Relaxed surfaces of KCuSe4 (P212121)

Miller indices refer to the conventional cell with roughly a = 5.5 Å, b = 8.6 Å, c = 12.7 Å. A slab's termination, or an adsorbate's site, needn't be the most stable one. Unless it was free, the lattice is the bulk crystal's, which may come from another functional.

A (001) slab (4 Cu, 4 K and 16 Se atoms), relaxed in r2SCAN+rVV10:
24
Lattice="5.489 0 0 0 8.6113 0 0 0 26.4938" pbc="T T F"
Se 1.952 5.525 7.743
K 1.012 0.419 8.177
Se 4.694 3.257 8.644
Se 3.564 7.001 8.758
Se 2.383 3.531 9.041
Cu 5.416 5.524 9.093
Se 5.079 0.786 11.04
Cu 2.647 7.4 10.971
Se 0.817 5.917 11.319
Se 1.92 1.053 11.438
K 3.754 3.865 12.037
Se 4.682 7.389 12.333
Se 0.807 3.083 14.161
K 1.735 8.171 14.456
Se 3.569 5.359 15.056
Se 4.672 1.612 15.175
Cu 2.842 3.095 15.523
Se 0.41 5.092 15.454
Cu 0.073 1.218 17.401
Se 3.106 7.837 17.452
Se 1.925 2.696 17.735
Se 0.795 7.563 17.85
K 4.477 4.724 18.317
Se 3.537 1.219 18.751

A (011) slab (8 Cu, 8 K and 32 Se atoms), relaxed in r2SCAN+rVV10:
48
Lattice="5.489 0 0 0 15.3913 0 0 0 30.3449" pbc="T T F"
K 4.453 0.871 8.247
Se 4.595 12.909 8.193
Se 2.293 12.718 8.635
Se 3.118 3.666 9.631
Se 1.815 14.88 9.594
Se 0.85 3.067 9.68
Se 4.76 6.783 10.37
Cu 5.273 13.745 10.358
K 3.821 10.467 10.541
Se 0.912 8.362 11.083
Cu 0.158 4.742 11.286
Se 3.491 14.983 11.342
Cu 2.958 7.261 11.854
Se 3.613 3.593 11.991
Se 0.754 12.229 11.956
K 1.034 1.488 12.664
Se 1.988 5.215 12.738
Cu 2.572 13.413 12.942
Se 0.504 8.432 13.466
Se 3.668 8.92 13.483
Se 4.614 12.314 13.736
Se 5.028 14.554 14.548
K 4.492 5.844 14.863
Se 1.852 14.363 15.048
Se 4.597 2.5 15.297
K 1.748 11.019 15.482
Se 2.283 2.309 15.797
Se 1.87 4.548 16.609
Se 0.923 7.943 16.862
Se 3.248 8.431 16.879
Cu 5.317 3.45 17.403
Se 4.732 11.648 17.607
K 3.779 15.374 17.681
Se 3.499 4.634 18.389
Se 0.868 13.27 18.354
Cu 0.214 9.602 18.491
Se 0.746 1.88 19.003
Cu 2.903 12.121 19.058
Se 3.656 8.501 19.262
K 1.076 6.396 19.804
Cu 2.529 3.118 19.986
Se 2.015 10.08 19.975
Se 0.374 13.197 20.713
Se 3.594 13.796 20.665
Se 4.56 1.983 20.751
Se 5.038 4.145 21.71
K 1.708 0.601 22.098
Se 1.85 3.954 22.152

A (013) slab (12 Cu, 12 K and 48 Se atoms), relaxed in r2SCAN+rVV10:
72
Lattice="5.489 0 0 0 28.812 0 0 0 28.4336" pbc="T T F"
Se 4.664 0.641 7.922
Se 1.918 3.079 8.075
Se 2.38 0.75 8.366
Se 0.827 19.402 8.788
Se 4.704 17.663 8.951
Cu 5.381 2.501 9.272
Se 3.555 4.004 9.607
Se 3.06 14.512 9.718
K 0.927 5.914 9.943
K 4.357 11.459 9.965
Se 0.789 14.013 10.037
Cu 2.87 18.785 9.977
Cu 0.095 16.256 10.665
Se 3.599 20.975 10.731
Se 0.466 20.553 10.856
K 3.881 28.644 11.09
K 1.827 23.658 11.297
Se 0.839 1.941 11.45
Se 4.508 8.406 11.548
Se 1.931 17.34 11.721
Cu 2.671 3.417 11.782
Se 1.724 10.796 11.781
Se 3.55 15.563 11.839
Se 2.204 8.409 12.118
Se 0.962 26.916 12.556
Se 5.076 5.154 12.733
Se 4.809 25.151 12.8
Se 4.701 2.791 13.024
Cu 5.188 10.196 13.024
Se 1.922 5.247 13.182
K 4.532 18.812 13.222
Se 3.387 11.746 13.263
K 0.948 14.051 13.392
Se 3.309 22.057 13.735
Cu 2.987 26.336 13.789
Se 0.993 21.636 14.032
Se 3.738 28.552 14.402
Cu 0.243 23.852 14.644
Se 0.565 28.131 14.698
K 3.692 7.325 15.042
K 1.787 2.564 15.212
Se 0.642 9.63 15.17
Se 4.667 16.129 15.252
Cu 2.443 11.18 15.41
Se 1.957 18.585 15.409
Se 2.064 25.037 15.633
Se 2.331 16.222 15.701
Se 3.707 23.273 15.878
Se 4.948 12.967 16.316
Se 0.805 5.813 16.594
Se 4.676 4.036 16.712
Se 4.468 10.58 16.653
Cu 5.416 17.959 16.652
Se 1.764 12.97 16.885
Se 3.584 19.436 16.983
K 4.572 26.53 17.136
K 1.137 21.545 17.344
Se 3.211 0.823 17.577
Se 0.854 0.401 17.703
Cu 2.839 5.12 17.769
Se 3.533 7.363 18.397
Cu 0.126 2.591 18.457
K 1.613 9.917 18.468
K 3.671 15.462 18.491
Se 0.315 6.864 18.716
Se 0.811 17.372 18.827
Cu 2.636 18.875 19.161
Se 1.959 3.713 19.483
Se 3.571 1.975 19.645
Se 5.124 20.626 20.067
Se 4.663 18.298 20.359
Se 1.919 20.735 20.512

A (012) slab (12 Cu, 12 K and 48 Se atoms), relaxed in r2SCAN+rVV10 with the first 45 atoms held:
72
Lattice="5.489 0 0 0 21.4327 0 0 0 33.2923" pbc="T T F"
Cu 2.618 1.596 12.053
Se 0.83 17.679 12.054
Se 3.173 12.671 12.358
Se 0.844 12.204 12.518
Se 4.645 6.559 12.906
Cu 2.871 16.862 13.145
Se 4.659 0.792 13.152
Se 5.061 3.165 13.254
Se 2.316 6.542 13.399
Se 1.914 8.915 13.5
Cu 0.126 14.277 13.508
Se 1.9 3.147 13.747
Se 3.589 18.935 14.134
Se 0.428 18.468 14.295
Cu 5.363 8.11 14.6
Se 3.575 13.46 14.598
Se 1.948 15.245 14.697
Se 3.541 9.529 15.179
K 1.739 0.141 15.261
K 1.006 11.632 15.835
K 3.75 4.994 15.943
K 4.483 16.486 16.517
Se 0.796 7.097 16.599
Se 4.693 1.382 17.082
Se 0.83 3.166 17.18
Cu 2.618 8.516 17.179
Se 3.173 19.591 17.483
Se 0.844 19.124 17.644
Se 4.645 13.479 18.031
Cu 2.871 2.35 18.27
Se 4.659 7.711 18.278
Se 5.061 10.084 18.38
Se 2.316 13.462 18.524
Se 1.914 15.835 18.626
Cu 0.126 21.197 18.633
Se 1.9 10.067 18.873
Se 3.589 4.422 19.26
Se 0.428 3.955 19.42
Cu 5.363 15.03 19.725
Se 3.575 20.38 19.724
Se 1.948 0.732 19.822
Se 3.541 16.449 20.304
K 1.739 7.061 20.387
K 1.006 18.552 20.961
K 3.75 11.914 21.068
Se 4.61 20.956 7.812
Se 2.33 21.003 8.277
Se 1.871 1.912 8.357
Cu 5.332 1.136 9.438
Se 3.519 2.573 10.019
K 0.942 4.415 10.699
K 3.8 19.539 10.797
Se 0.798 0.184 11.472
K 4.547 9.699 11.77
Se 4.71 15.907 11.947
K 4.373 2.154 21.651
Se 0.752 14.081 21.769
Se 4.691 8.365 22.164
Se 0.826 10.145 22.315
Cu 2.531 15.564 22.301
Se 3.185 5.104 22.602
Se 0.847 4.622 22.687
Cu 2.861 9.29 23.378
Se 4.561 14.743 23.381
Se 5.031 17.122 23.551
Cu 0.132 6.708 23.715
Se 1.848 17.107 24.026
Se 3.567 11.409 24.344
Se 0.347 10.851 24.574
Se 3.579 5.942 24.81
Se 1.961 7.679 24.894
K 1.701 13.899 25.139
